Relaxed structures: Ag9In4 with Sb on 2 of 16 In sites

The cell and atoms relaxed within their starting symmetry. The learned potential PET-MAD chose the sites of any additives.

The crystal (Ag36In14Sb2), relaxed in r2SCAN:
{"group": "Cm", "cell": {"a": 14.066, "b": 14.128, "c": 9.964, "beta": 90.17}, "sites": [["Ag", "2a", 0.0002, 0.5, 0.8559], ["Ag", "2a", 0.005, 0, 0.6435], ["Ag", "2a", 0.1046, 0, 0.8969], ["Ag", "2a", 0.1653, 0.5, 0.6673], ["Ag", "2a", 0.1755, 0, 0.1747], ["Ag", "2a", 0.1819, 0, 0.471], ["Ag", "2a", 0.3149, 0.5, 0.4661], ["Ag", "2a", 0.3257, 0.5, 0.1733], ["Ag", "2a", 0.3306, 0, 0.6697], ["Ag", "2a", 0.3946, 0.5, 0.8947], ["Ag", "2a", 0.4981, 0, 0.143], ["Ag", "2a", 0.4993, 0.5, 0.3563], ["Ag", "4b", 0.0001, 0.103, 0.1033], ["Ag", "4b", 0.0026, 0.1742, 0.828], ["Ag", "4b", 0.0062, 0.1822, 0.5289], ["Ag", "4b", 0.14, 0.3282, 0.8199], ["Ag", "4b", 0.1744, 0.3553, 0.1856], ["Ag", "4b", 0.175, 0.32, 0.4949], ["Ag", "4b", 0.1781, 0.1784, 0.9998], ["Ag", "4b", 0.3176, 0.1761, 0.4923], ["Ag", "4b", 0.3223, 0.3216, 0.0026], ["Ag", "4b", 0.3266, 0.1448, 0.1813], ["Ag", "4b", 0.3588, 0.17, 0.8251], ["Ag", "4b", 0.4989, 0.1703, 0.3302], ["In", "2a", 0.1197, 0.5, 0.3771], ["In", "2a", 0.1871, 0.5, 0.9706], ["In", "2a", 0.3105, 0, 0.9683], ["In", "2a", 0.3775, 0, 0.3764], ["In", "4b", 0.0016, 0.3089, 0.038], ["In", "4b", 0.1376, 0.1708, 0.3066], ["In", "4b", 0.1748, 0.1373, 0.6933], ["In", "4b", 0.365, 0.3286, 0.3093], ["In", "4b", 0.4972, 0.1226, 0.62], ["Sb", "4b", 0.328, 0.3573, 0.6885]]}
